Relaxed structures: P-43m Cu3TaSe4(110) on Pa-3 FeS2(100)

2 cells of Cu3TaSe4(110) on 3 of FeS2(100), with [001] along [010]; the film is strained by +1.7% and −4.1% in the plane and +0.6% along its normal. The learned potential PET-MAD placed the film on the substrate, for up to three pairs of terminations. DFT then relaxed up to 6 Å on each side of the interface, with the rest of the substrate held and the rest of the film rigid, and the same atoms of each slab alone.

The interface (30 Cu, 54 Fe, 108 S, 40 Se and 10 Ta atoms), relaxed in r2SCAN+rVV10:
242
Lattice="5.3892 0 0 0 16.1676 0 0 0 57.6" pbc="T T F"
S 4.743 2.061 6.566
S 3.337 4.755 6.569
S 4.743 7.45 6.566
S 3.337 10.144 6.569
S 4.743 12.839 6.566
S 3.337 15.533 6.569
Fe 5.34 0.066 7.286
Fe 2.745 2.758 7.286
Fe 5.34 5.455 7.286
Fe 2.745 8.147 7.286
Fe 5.34 10.844 7.286
Fe 2.745 13.536 7.286
S 2.064 0.661 7.705
S 0.63 3.357 7.703
S 2.064 6.05 7.705
S 0.63 8.746 7.703
S 2.064 11.44 7.705
S 0.63 14.135 7.703
S 4.77 0.629 9.237
S 3.316 3.322 9.238
S 4.77 6.018 9.237
S 3.316 8.711 9.238
S 4.77 11.407 9.237
S 3.316 14.101 9.238
Fe 5.384 2.689 9.849
Fe 2.704 5.382 9.85
Fe 5.384 8.078 9.849
Fe 2.704 10.772 9.85
Fe 5.384 13.467 9.849
Fe 2.704 16.161 9.85
S 2.068 2.064 10.465
S 0.629 4.759 10.465
S 2.068 7.453 10.465
S 0.629 10.148 10.465
S 2.068 12.842 10.465
S 0.629 15.537 10.465
S 4.77 2.075 11.909
S 3.314 4.77 11.909
S 4.77 7.465 11.909
S 3.314 10.159 11.909
S 4.77 12.854 11.909
S 3.314 15.549 11.909
Fe 0 0 12.528
Fe 2.695 2.695 12.528
Fe 0 5.389 12.528
Fe 2.695 8.084 12.528
Fe 0 10.778 12.528
Fe 2.695 13.473 12.528
S 2.075 0.619 13.147
S 0.619 3.314 13.147
S 2.075 6.008 13.147
S 0.619 8.703 13.147
S 2.075 11.398 13.147
S 0.619 14.092 13.147
S 4.77 0.619 14.604
S 3.314 3.314 14.604
S 4.77 6.008 14.604
S 3.314 8.703 14.604
S 4.77 11.398 14.604
S 3.314 14.092 14.604
Fe 2.695 0 15.223
Fe 0 2.695 15.223
Fe 2.695 5.389 15.223
Fe 0 8.084 15.223
Fe 2.695 10.778 15.223
Fe 0 13.473 15.223
S 2.075 2.075 15.842
S 0.619 4.77 15.842
S 2.075 7.465 15.842
S 0.619 10.159 15.842
S 2.075 12.854 15.842
S 0.619 15.549 15.842
S 4.77 2.075 17.298
S 3.314 4.77 17.298
S 4.77 7.465 17.298
S 3.314 10.159 17.298
S 4.77 12.854 17.298
S 3.314 15.549 17.298
Fe 0 0 17.917
Fe 2.695 2.695 17.917
Fe 0 5.389 17.917
Fe 2.695 8.084 17.917
Fe 0 10.778 17.917
Fe 2.695 13.473 17.917
S 2.075 0.619 18.537
S 0.619 3.314 18.537
S 2.075 6.008 18.537
S 0.619 8.703 18.537
S 2.075 11.398 18.537
S 0.619 14.092 18.537
S 4.77 0.619 19.993
S 3.314 3.314 19.993
S 4.77 6.008 19.993
S 3.314 8.703 19.993
S 4.77 11.398 19.993
S 3.314 14.092 19.993
Fe 2.695 0 20.612
Fe 0 2.695 20.612
Fe 2.695 5.389 20.612
Fe 0 8.084 20.612
Fe 2.695 10.778 20.612
Fe 0 13.473 20.612
S 2.075 2.075 21.231
S 0.619 4.77 21.231
S 2.075 7.465 21.231
S 0.619 10.159 21.231
S 2.075 12.854 21.231
S 0.619 15.549 21.231
S 4.77 2.075 22.688
S 3.314 4.77 22.688
S 4.77 7.465 22.688
S 3.314 10.159 22.688
S 4.77 12.854 22.688
S 3.314 15.549 22.688
Fe 0 0 23.307
Fe 2.695 2.695 23.307
Fe 0 5.389 23.307
Fe 2.695 8.084 23.307
Fe 0 10.778 23.307
Fe 2.695 13.473 23.307
S 2.075 0.619 23.926
S 0.619 3.314 23.926
S 2.075 6.008 23.926
S 0.619 8.703 23.926
S 2.075 11.398 23.926
S 0.619 14.092 23.926
S 4.751 0.62 25.381
S 3.314 3.324 25.359
S 4.772 6.014 25.368
S 3.331 8.699 25.376
S 4.775 11.402 25.374
S 3.314 14.093 25.377
Fe 5.377 2.693 25.996
Fe 2.699 5.391 25.993
Fe 0.021 8.083 25.992
Fe 2.708 10.776 26.01
Fe 5.388 13.471 26.008
Fe 2.676 16.162 25.998
S 2.05 2.073 26.575
S 0.628 4.768 26.606
S 2.103 7.461 26.627
S 0.646 10.146 26.605
S 2.072 12.843 26.621
S 0.588 15.544 26.634
S 4.704 2.06 28.123
S 3.321 4.757 28.117
S 4.823 7.436 28.108
S 3.375 10.111 28.085
S 4.773 12.821 28.137
S 3.276 15.507 28.119
Fe 2.603 2.664 28.533
Fe 0.055 5.348 28.575
Fe 2.742 8.036 28.648
Fe 0.072 10.71 28.581
Fe 2.653 13.437 28.61
Fe 5.336 16.115 28.673
S 1.911 0.728 29.157
S 0.617 3.385 29.281
S 2.083 6.018 29.312
S 0.733 8.73 29.253
S 2.071 11.433 29.288
S 0.63 14.092 29.328
Cu 2.534 1.602 31.046
Se 3.598 8.55 31.049
Se 4.478 0.175 31.194
Cu 2.17 10.444 31.232
Se 1.052 6.283 32.989
Cu 5.032 8.255 33.019
Ta 2.989 0.09 33.132
Se 1.551 2.132 33.118
Ta 2.316 8.321 33.088
Se 1.603 14.289 33.061
Se 0.921 10.362 33.198
Cu 0.275 0.104 33.286
Cu 2.473 6.184 34.98
Se 3.998 4.247 35.06
Se 3.783 8.242 35.051
Cu 2.533 10.322 35.051
Se 4.006 12.266 35.071
Se 4.225 0.13 35.246
Cu 2.819 2.118 35.171
Cu 2.747 14.343 35.162
Se 1.258 2.189 37.091
Ta 2.636 4.211 37.09
Cu 5.328 4.215 37.091
Se 1.267 6.237 37.089
Se 1.258 10.273 37.091
Ta 2.636 12.294 37.09
Cu 5.328 12.299 37.091
Se 1.267 14.321 37.089
Se 4.005 0.168 39.06
Cu 2.645 2.189 39.087
Se 4.005 4.211 39.118
Cu 2.643 6.231 39.091
Se 4.005 8.252 39.06
Cu 2.645 10.273 39.087
Se 4.005 12.295 39.118
Cu 2.643 14.315 39.091
Ta 2.636 0.169 41.088
Cu 5.328 0.173 41.088
Se 1.267 2.195 41.086
Se 1.258 6.231 41.089
Ta 2.636 8.252 41.088
Cu 5.328 8.257 41.088
Se 1.267 10.279 41.086
Se 1.258 14.315 41.089
Se 4.005 0.169 43.116
Cu 2.643 2.19 43.088
Se 4.005 4.21 43.057
Cu 2.645 6.231 43.085
Se 4.005 8.253 43.116
Cu 2.643 10.273 43.088
Se 4.005 12.294 43.057
Cu 2.645 14.315 43.085
Se 1.258 2.189 45.086
Ta 2.636 4.211 45.085
Cu 5.328 4.215 45.086
Se 1.267 6.237 45.084
Se 1.258 10.273 45.086
Ta 2.636 12.294 45.085
Cu 5.328 12.299 45.086
Se 1.267 14.321 45.084
Se 3.989 0.133 47.073
Cu 2.684 2.17 47.051
Se 4.005 4.216 47.109
Cu 2.586 6.207 47.107
Se 3.989 8.216 47.073
Cu 2.684 10.254 47.051
Se 4.005 12.3 47.109
Cu 2.586 14.29 47.107
Se 1.255 2.246 49.001
Se 1.255 10.33 49.001
Ta 2.635 0.146 49.114
Cu 5.337 0.184 49.074
Se 1.28 6.244 49.142
Ta 2.635 8.23 49.114
Cu 5.337 8.268 49.074
Se 1.28 14.328 49.142
Cu 2.871 2.224 50.659
Cu 2.871 10.307 50.659
Se 4.052 0.309 51.13
Se 4.052 8.393 51.13

The strained slab of P-43m Cu3TaSe4(110) alone (30 Cu, 40 Se and 10 Ta atoms), relaxed in r2SCAN+rVV10:
80
Lattice="5.3892 0 0 0 16.1676 0 0 0 33.6" pbc="T T F"
Se 4.013 0.29 6.763
Se 4.013 8.374 6.763
Cu 2.804 2.199 7.197
Cu 2.804 10.283 7.197
Se 1.27 6.261 8.75
Se 1.27 14.345 8.75
Ta 2.625 0.163 8.799
Cu 5.322 0.197 8.793
Ta 2.625 8.247 8.799
Cu 5.322 8.281 8.793
Se 1.232 2.257 8.89
Se 1.232 10.341 8.89
Se 4.002 0.142 10.828
Cu 2.667 2.164 10.834
Se 3.991 4.218 10.778
Cu 2.591 6.228 10.774
Se 4.002 8.226 10.828
Cu 2.667 10.248 10.834
Se 3.991 12.301 10.778
Cu 2.591 14.312 10.774
Se 1.243 2.194 12.803
Ta 2.621 4.216 12.802
Cu 5.313 4.22 12.803
Se 1.252 6.242 12.801
Se 1.243 10.278 12.803
Ta 2.621 12.299 12.802
Cu 5.313 12.304 12.803
Se 1.252 14.326 12.801
Se 3.991 0.173 14.771
Cu 2.631 2.194 14.799
Se 3.99 4.216 14.83
Cu 2.628 6.237 14.803
Se 3.991 8.257 14.771
Cu 2.631 10.278 14.799
Se 3.99 12.3 14.83
Cu 2.628 14.32 14.803
Ta 2.621 0.174 16.799
Cu 5.313 0.178 16.8
Se 1.252 2.2 16.798
Se 1.243 6.236 16.801
Ta 2.621 8.258 16.799
Cu 5.313 8.262 16.8
Se 1.252 10.284 16.798
Se 1.243 14.32 16.801
Se 3.99 0.174 18.828
Cu 2.628 2.195 18.8
Se 3.991 4.215 18.769
Cu 2.631 6.236 18.796
Se 3.99 8.258 18.828
Cu 2.628 10.278 18.8
Se 3.991 12.299 18.769
Cu 2.631 14.32 18.796
Se 1.243 2.194 20.798
Ta 2.621 4.216 20.797
Cu 5.313 4.22 20.798
Se 1.252 6.242 20.796
Se 1.243 10.278 20.798
Ta 2.621 12.299 20.797
Cu 5.313 12.304 20.798
Se 1.252 14.326 20.796
Se 3.974 0.138 22.785
Cu 2.669 2.175 22.763
Se 3.99 4.221 22.821
Cu 2.571 6.212 22.819
Se 3.974 8.221 22.785
Cu 2.669 10.259 22.763
Se 3.99 12.305 22.821
Cu 2.571 14.295 22.819
Se 1.241 2.251 24.713
Se 1.241 10.335 24.713
Ta 2.621 0.151 24.826
Cu 5.322 0.189 24.785
Ta 2.621 8.235 24.826
Cu 5.322 8.273 24.785
Se 1.265 6.249 24.854
Se 1.265 14.333 24.854
Cu 2.856 2.228 26.371
Cu 2.856 10.312 26.371
Se 4.037 0.314 26.842
Se 4.037 8.398 26.842
